Relaxed surfaces of MgZnS2 (Pna21)

Miller indices refer to the conventional cell with roughly a = 6.8 Å, b = 7.8 Å, c = 6.3 Å. A slab's termination, or an adsorbate's site, needn't be the most stable one. Unless it was free, the lattice is the bulk crystal's, which may come from another functional.

A (010) slab with H added as an adsorbate (1 H, 4 Mg, 8 S and 4 Zn atoms, net moment 1 μB), relaxed in RPBE with the first 8 atoms held:
17
Lattice="6.481 0 0 0 6.914 0 0 0 20.4118" pbc="T T F"
S 5.721 6.35 5.797
S 2.354 3.875 5.892
Zn 0.191 4.379 6.43
Mg 3.429 5.971 6.382
Mg 6.409 0.623 7.827
Zn 3.157 2.894 7.858
S 2.437 0.589 8.024
S 5.582 2.972 7.958
S 2.439 4.041 9.898
S 5.582 6.414 9.945
Zn 3.176 6.334 10.014
Mg 6.409 4.065 10.085
Zn 0.141 0.92 11.485
Mg 3.36 2.619 11.713
S 2.305 0.373 12.02
S 5.721 2.896 12.11
H 2.427 2.054 13.305

A (010) slab with H added as an adsorbate (1 H, 4 Mg, 8 S and 4 Zn atoms, net moment 1 μB), relaxed in RPBE with the first 8 atoms held:
17
Lattice="6.481 0 0 0 6.914 0 0 0 20.4118" pbc="T T F"
S 5.721 6.35 5.797
S 2.354 3.875 5.892
Zn 0.191 4.379 6.43
Mg 3.429 5.971 6.382
Mg 6.409 0.623 7.827
Zn 3.157 2.894 7.858
S 2.437 0.589 8.024
S 5.582 2.972 7.958
S 2.364 4.009 9.883
Zn 3.221 6.32 10.024
S 5.684 6.468 10.018
Mg 6.342 4.071 10.092
Mg 3.188 2.513 11.629
Zn 6.418 0.998 11.689
H 2.558 0.035 11.843
S 5.469 3.007 12.131
S 1.903 0.832 12.901

A (010) slab with H added as an adsorbate (1 H, 4 Mg, 8 S and 4 Zn atoms, net moment 1 μB), relaxed in RPBE with the first 8 atoms held:
17
Lattice="6.481 0 0 0 6.914 0 0 0 20.4118" pbc="T T F"
S 5.721 6.35 5.797
S 2.354 3.875 5.892
Zn 0.191 4.379 6.43
Mg 3.429 5.971 6.382
Mg 6.409 0.623 7.827
Zn 3.157 2.894 7.858
S 2.437 0.589 8.024
S 5.582 2.972 7.958
H 0.809 6.015 9.698
S 2.424 3.832 9.943
S 5.441 6.461 10.006
Mg 6.369 4.065 10.111
Zn 2.698 6.22 10.081
Zn 0.11 0.916 11.597
Mg 3.421 2.324 11.581
S 2.238 0.302 12.153
S 5.664 2.906 12.17

A (010) slab (4 Mg, 8 S and 4 Zn atoms), relaxed in RPBE with the first 8 atoms held:
16
Lattice="6.481 0 0 0 6.914 0 0 0 20.4118" pbc="T T F"
S 5.721 6.35 5.797
S 2.354 3.875 5.892
Zn 0.191 4.379 6.43
Mg 3.429 5.971 6.382
Mg 6.409 0.623 7.827
Zn 3.157 2.894 7.858
S 2.437 0.589 8.024
S 5.582 2.972 7.958
S 2.44 4.047 9.887
S 5.583 6.425 9.95
Mg 6.413 4.079 10.08
Zn 3.159 6.347 10.052
Zn 0.193 0.92 11.477
Mg 3.431 2.509 11.526
S 2.354 0.415 12.018
S 5.723 2.893 12.11
